Relaxed structures: amorphous Si69La25Ti6 oxide

A learned potential made each cell by melting and quenching, and set its density. DFT then relaxed only the atoms.

A cell of the glass (La6O51Si19Ti2), relaxed in r2SCAN:
78
Lattice="10.5217 0 0 0 10.5217 0 0 0 10.5217" pbc="T T T"
Si 2.672 9.785 0.181
O 10.468 6.713 0.331
O 4.279 9.7 0.438
Si 1.562 6.87 0.494
Si 2.403 2.195 0.642
O 1.921 8.462 0.646
O 6.376 1.527 0.896
O 3.956 2.582 0.923
O 2.114 0.573 0.989
O 8.527 3.125 1.033
Si 7.516 4.417 1.134
O 6.669 9.233 1.072
Si 8.103 1.491 1.212
O 9.283 0.354 1.516
O 1.307 2.932 1.556
Si 5.192 8.977 1.672
Si 5.342 2.468 1.772
O 6.101 3.929 1.827
O 8.333 5.61 1.811
O 4.751 7.462 1.823
O 1.96 6.145 1.89
La 8.695 8.468 1.881
La 0.013 4.809 2.48
O 7.74 1.574 2.907
La 0.506 0.971 3.057
O 4.78 9.766 3.058
O 4.941 1.874 3.21
O 10.486 9.063 3.298
O 2.585 0.712 3.658
La 3.69 6.69 3.653
O 7.307 7.893 3.686
Si 4.161 0.563 3.823
O 9.626 3.144 3.792
Si 8.382 2.198 4.233
O 2.662 4.803 4.625
O 10.189 6.467 4.658
O 2.182 8.049 4.744
Ti 0.47 8.242 4.8
O 9.265 1.092 5.115
O 7.117 2.644 5.158
Si 7.173 8.24 5.219
O 4.422 0.436 5.423
O 7.529 9.792 5.505
O 5.072 5.022 5.579
O 8.125 4.974 5.614
Si 3.536 4.415 5.897
Si 9.204 6.134 5.928
O 5.747 7.828 5.959
Ti 6.622 4.095 6.076
O 10.231 9.409 6.084
Si 8.917 10.365 6.11
O 3.905 2.873 6.156
O 8.277 7.47 6.181
Si 3.856 1.335 6.653
O 2.264 1.118 7.065
O 2.952 5.083 7.288
O 9.935 5.979 7.343
O 8.526 0.256 7.635
Si 5.727 7.477 7.562
O 4.739 1.055 7.946
O 6.48 3.552 7.857
O 6.548 6.045 7.859
O 4.207 7.242 8.073
O 6.583 8.487 8.453
Si 1.789 0.981 8.597
Si 3.458 5.88 8.602
O 0.197 0.883 8.809
Si 6.153 4.779 8.851
La 8.873 7.056 8.955
Si 9.296 0.204 9.097
O 2.446 10.106 9.144
La 6.111 0.077 9.341
O 4.623 4.957 9.314
O 2.241 2.242 9.54
O 9.305 9.201 9.627
O 2.326 6.261 9.684
O 8.255 1.11 9.976
O 7.186 4.916 10.094

A cell of the glass (La8O52Si19Ti), relaxed in r2SCAN:
80
Lattice="10.685 0 0 0 10.685 0 0 0 10.685" pbc="T T T"
Si 3.383 0.349 0.024
Si 0.572 9.847 0.192
Si 7.276 8.339 0.381
O 0.286 8.305 0.455
O 9.291 2.097 0.825
O 10.474 5.33 0.873
O 5.823 7.879 0.89
La 8.209 4.466 1.179
O 0.198 0.121 1.449
O 3.76 0.294 1.608
O 8.196 8.927 1.61
O 5.38 2.393 1.807
O 3.363 6.725 1.791
O 5.898 4.994 1.859
Si 9.817 1.194 2.073
O 6.22 10.554 2.122
Si 5.038 0.921 2.361
O 3.486 4.143 2.414
La 0.016 7.138 2.527
Si 5.082 3.82 2.559
Si 7.599 9.907 2.757
O 8.638 0.434 2.907
Si 2.991 5.632 2.958
O 10.642 1.985 3.224
O 7.908 3.429 3.15
La 4.75 8.143 3.263
O 1.48 5.731 3.416
O 9.05 5.731 3.696
O 4.728 0.979 3.965
O 7.048 8.995 3.955
O 5.35 3.501 4.168
O 4.022 6.019 4.184
O 9.926 8.718 4.303
Si 8.437 4.323 4.365
O 3.067 9.18 4.369
Si 10.469 2.064 4.833
Si 5.091 2.136 5.017
O 9.526 3.348 5.183
O 7.327 4.965 5.392
La 8.074 7.361 5.427
O 10.026 0.599 5.46
O 1.252 2.346 5.496
Si 10.211 9.637 5.613
O 5.624 7.536 5.827
Si 2.609 9.513 5.858
O 6.329 1.7 5.96
O 3.854 2.684 5.967
La 5.022 5.194 6.162
O 1.03 9.326 6.156
O 2.907 0.373 6.329
Si 2.475 1.907 6.433
O 9.227 9.018 6.763
O 3.401 8.577 6.927
Si 4.914 8.072 7.208
Si 6.814 2.21 7.44
O 8.356 2.618 7.748
O 6.152 3.674 7.651
O 8.224 6.207 7.712
O 5.785 9.317 7.772
O 2.096 2.361 7.947
O 4.868 6.77 8.159
Ti 7.798 4.634 8.428
O 6.489 1.045 8.525
La 9.766 7.87 8.903
Si 6.006 10.275 9.046
O 0.545 6.107 9.05
La 9.967 1.841 9.256
O 3.561 4.293 9.277
Si 2.555 3.097 9.368
O 9.383 4.234 9.505
O 10.396 10.291 9.56
O 1.066 3.557 9.937
O 6.825 4.826 9.894
O 4.63 10.484 9.853
Si 0.125 4.945 10.033
O 7.153 9.591 9.966
O 3.013 1.864 10.316
La 4.731 5.954 10.489
O 8.191 7.179 10.46
O 2.142 10.054 10.497

A cell of the glass (La6O51Si19Ti2), relaxed in r2SCAN:
78
Lattice="10.5217 0 0 0 10.5217 0 0 0 10.5217" pbc="T T T"
La 2.78 8.552 0.022
O 6.798 0.343 0.082
O 4.284 1.324 0.204
Si 4.945 5.78 0.482
O 0.218 4.461 0.686
Si 2.742 1.509 0.798
Si 9.741 3.128 0.852
Si 5.625 0.945 1.035
O 8.257 3.709 1.179
O 2.152 0.079 1.255
O 5.864 4.807 1.371
O 3.82 6.54 1.362
O 9.778 9.02 1.359
O 6.122 2.254 1.908
O 10.374 2.208 2.001
Si 6.868 3.709 1.976
La 7.293 8.6 1.977
O 5.27 10.332 2.109
O 2.81 2.349 2.216
La 0.083 6.749 2.498
O 2.084 8.184 2.498
La 0.357 10.496 2.835
O 8.23 6.54 3.051
Ti 3.307 7.084 3.197
O 5.544 7.653 3.188
O 7.969 10.469 3.353
O 7.212 4.076 3.514
O 2.143 5.727 3.49
O 9.871 4.742 3.817
La 1.339 3.461 3.864
La 4.352 1.14 4.013
Si 8.309 5.205 3.992
O 10.021 8.497 4.105
Si 5.408 8.157 4.73
Si 7.406 0.022 4.846
O 2.688 0.014 4.914
O 3.845 7.804 4.902
O 5.886 9.782 4.854
O 0.614 1.392 4.981
O 3.585 3.083 5.306
O 7.007 1.5 5.472
O 7.967 5.411 5.582
O 6.481 7.511 5.74
Si 9.696 8.824 5.652
Si 1.433 0.31 5.921
O 8.462 9.888 5.859
O 0.513 9.509 6.232
Si 7.697 6.737 6.466
O 9.122 7.549 6.502
Si 4.107 3.525 6.786
Si 6.995 2.179 6.993
O 5.708 3.16 6.96
O 3.798 5.082 7.182
O 1.905 0.723 7.424
O 8.378 2.931 7.452
O 0.54 2.822 7.833
O 6.779 0.959 8.04
O 3.301 2.746 7.954
O 7.189 6.498 7.999
Si 1.9 2.059 8.343
Si 9.626 3.253 8.455
Si 3.318 5.636 8.654
O 9.755 4.857 8.816
O 3.359 7.214 8.82
O 6.472 8.968 8.793
O 1.818 5.094 9.07
Si 7.273 10.369 9.098
O 8.84 10.066 9.184
Si 6.957 7.474 9.274
O 0.944 9.295 9.533
O 4.324 4.949 9.773
Si 0.422 5.386 9.827
O 9.505 2.481 9.888
O 1.909 1.972 9.976
Ti 9.903 8.768 10.062
O 8.254 7.631 10.205
O 0.361 6.889 10.429
O 5.86 7.005 10.396

A cell of the glass (La8O52Si19Ti), relaxed in r2SCAN:
80
Lattice="10.685 0 0 0 10.685 0 0 0 10.685" pbc="T T T"
O 10.283 3.936 0.062
O 9.074 8.67 0.135
O 1.168 7.696 0.2
Si 7.697 9.446 0.469
O 2.559 0.351 0.71
O 8.033 0.323 0.777
O 3 5.635 0.792
Ti 2.895 7.331 0.944
O 7.908 4.472 1.345
Si 9.442 3.906 1.418
Si 6.433 3.741 1.457
O 4.85 10.227 1.637
O 7.069 8.779 1.861
O 6.808 2.24 2.015
O 9.418 2.362 2
La 10.243 7.728 1.965
Si 3.49 0.308 2.088
Si 8.137 1.286 2.098
La 2.964 3.72 2.075
O 4.602 7.686 2.292
O 5.308 4.444 2.37
O 10.19 4.924 2.52
Si 5.538 9 2.461
O 1.888 7.625 2.607
O 3.739 1.747 2.663
O 2.702 10.149 3.241
O 8.512 0.4 3.387
Si 1.923 8.773 3.757
O 0.364 9.263 3.831
O 9.094 6.822 3.922
O 2.812 5.042 4.047
O 5.699 9.388 4.01
Si 9.684 5.329 4.074
O 1.324 2.968 4.241
La 4.787 6.233 4.192
La 0.041 1.02 4.476
O 8.652 4.15 4.522
Si 1.687 4.348 4.987
O 2.803 8.244 4.985
O 0.315 5.266 5.06
La 7.85 9.081 5.106
O 6.258 4.991 5.377
Si 7.556 4.181 5.753
O 5.82 7.733 5.895
O 9.188 0.094 6.027
La 4.087 9.856 6.007
O 1.72 0.434 6.21
O 7.253 2.674 6.241
O 2.323 4.254 6.509
O 6.038 0.332 6.562
O 8.637 7.751 6.946
O 8.418 4.954 6.953
O 10.197 2.273 7.129
O 4.058 6.262 7.079
Si 6.683 1.588 7.316
Si 5.423 7.143 7.333
Si 9.424 0.891 7.418
Si 1.418 0.034 7.74
Si 2.975 5.199 7.71
Si 8.215 6.415 7.73
O 2.023 9.259 8.007
O 4.972 8.534 8.069
O 8.009 1.115 8.188
O 6.62 6.434 8.156
O 10.499 10.595 8.226
O 5.649 2.352 8.329
O 1.648 5.808 8.401
La 10.516 4.173 8.489
O 3.916 4.304 8.694
O 2.035 1.116 8.831
O 9.308 6.182 8.91
La 0.211 8.011 8.873
Si 4.872 3.229 9.437
O 4.323 10.612 9.396
Si 4.974 9.136 9.591
Si 3.154 0.874 9.97
O 6.526 9.277 10.037
O 3.788 2.335 10.306
O 4.038 8.163 10.425
O 5.881 3.753 10.577

A cell of the glass (La6O51Si19Ti2), relaxed in r2SCAN:
78
Lattice="10.5217 0 0 0 10.5217 0 0 0 10.5217" pbc="T T T"
O 10.308 5.513 0.028
Si 9.832 9.764 0.135
O 3.169 9.387 0.319
O 9.817 8.15 0.382
Si 2.18 0.182 0.463
O 9.569 2.808 0.486
Si 0.202 3.962 0.459
O 7.842 6.406 0.592
Si 4.767 9.261 0.727
O 7.329 1.471 1.314
O 9.596 0.226 1.436
O 4.699 7.762 1.377
Si 8.904 1.769 1.596
O 3.613 5.419 1.642
O 5.102 10.504 1.671
O 2.033 0.914 1.862
O 0.862 4.069 1.903
Si 7.601 6.453 2.218
Si 6.233 0.904 2.411
Si 4.517 6.497 2.435
O 7.723 8.015 2.613
O 6.06 5.963 2.669
La 3.131 3.211 2.824
O 8.576 5.376 2.905
O 1.641 8.527 2.871
O 5.544 2.19 3.079
O 9.151 2.296 3.085
O 6.954 10.421 3.457
La 0.509 10.395 3.63
Ti 0.061 4.551 3.658
O 3.652 7.021 3.722
O 1.074 6.086 3.818
Si 2.033 7.391 3.908
Si 7.712 9.042 3.901
La 7.188 3.764 4.244
O 1.321 3.373 4.306
O 9.183 9.361 4.381
O 4.248 4.251 4.498
O 9.493 4.186 5.033
O 6.775 8.287 5.003
O 1.401 0.693 5.526
O 1.772 7.964 5.48
O 5.642 5.994 5.68
Si 4.275 5.085 5.86
Si 6.672 7.164 6.148
La 0.233 2.654 6.305
O 2.874 5.814 6.292
O 8.135 6.447 6.336
O 7.234 3.161 6.391
Si 1.721 6.868 6.723
O 0.271 6.085 6.857
O 4.548 4.126 7.125
O 9.924 0.655 7.395
Si 9.255 5.974 7.401
La 1.971 10.279 7.429
O 6.133 7.791 7.513
O 4.245 10.03 7.509
O 7.218 10.481 7.524
O 2.078 2.372 7.719
Si 7.636 3.453 7.904
O 9.008 4.422 7.866
O 1.971 7.653 8.112
Ti 5.789 9.481 8.099
Si 8.542 0.594 8.206
O 8.139 2.115 8.658
Si 4.894 4.435 8.671
O 9.064 6.899 8.733
O 6.497 4.19 8.819
Si 2.558 2.673 9.202
O 4.363 5.87 9.17
O 4.001 3.34 9.502
O 8.785 10.192 9.544
O 2.732 1.194 9.854
O 1.422 3.614 9.941
O 5.664 9.253 9.937
La 2.739 6.764 10.245
O 0.849 10.09 10.228
Si 9.214 6.733 10.33

A cell of the glass (La6O51Si19Ti2), relaxed in r2SCAN:
78
Lattice="10.5217 0 0 0 10.5217 0 0 0 10.5217" pbc="T T T"
O 10.063 0.77 0.098
O 1.965 2.059 0.113
O 5.818 10.014 0.062
Si 0.939 1.095 0.832
O 0.45 4.276 0.832
O 8.211 4.732 0.777
O 7.242 1.545 0.908
O 4.162 5.122 1.048
O 7.243 7.929 1.081
O 9.902 6.595 1.281
Si 9.666 5.009 1.45
Si 6.106 9.023 1.355
O 1.521 10.189 1.448
La 2.5 3.743 1.947
O 4.75 8.322 1.917
La 9.485 8.691 1.902
O 0.583 1.941 2.218
Si 7.394 1.048 2.462
O 6.686 10.099 2.492
La 6.56 4.376 2.609
O 8.955 0.636 2.875
O 9.425 4.476 2.994
Si 2.109 10.17 2.996
O 3.247 0.803 3.112
O 6.961 2.284 3.333
Si 4.094 7.921 3.362
O 2.631 8.713 3.39
Si 10.312 1.281 3.488
O 4.332 3.109 3.621
O 3.849 6.369 3.696
O 0.763 0.02 3.875
O 8.832 8.191 3.892
O 1.339 4.358 4.04
Si 4.076 1.639 4.282
Si 10.292 4.063 4.324
O 5.074 8.577 4.462
O 10.097 2.436 4.562
O 7.061 5.238 4.604
O 5.204 0.667 4.926
O 2.974 2 5.428
La 3.296 4.946 5.447
Si 8.554 8.508 5.418
Si 5.657 9.698 5.472
O 9.57 4.823 5.552
O 7.277 9.534 5.585
Si 8.106 5.522 5.783
O 9.907 9.145 6.081
O 8.302 7.083 6.163
O 1.753 10.431 6.585
Si 2.304 1.424 6.814
O 1.862 5.808 6.907
O 4.959 9.37 6.897
O 5.06 6.107 6.962
O 1.218 2.505 7.228
O 7.506 4.906 7.206
Si 0.518 9.531 7.155
O 5.198 3.488 7.271
Si 5.952 4.908 7.659
O 3.545 1.445 7.881
Ti 5.258 7.848 7.922
O 1.15 8.216 7.883
O 10.304 0.004 8.197
Si 1.232 6.614 8.171
O 6.897 7.931 8.335
Si 4.457 2.621 8.497
O 10.327 5.953 8.598
La 1.017 3.799 9.025
O 7.866 0.516 9.149
O 3.538 3.784 9.188
O 5.883 5.167 9.251
O 5.583 1.915 9.427
O 2.204 6.053 9.411
O 4.426 7.428 9.486
Si 9.323 10.37 9.452
La 8.252 6.656 9.66
Ti 4.048 5.665 9.878
O 9.26 8.877 9.994
Si 6.592 0.846 10.105
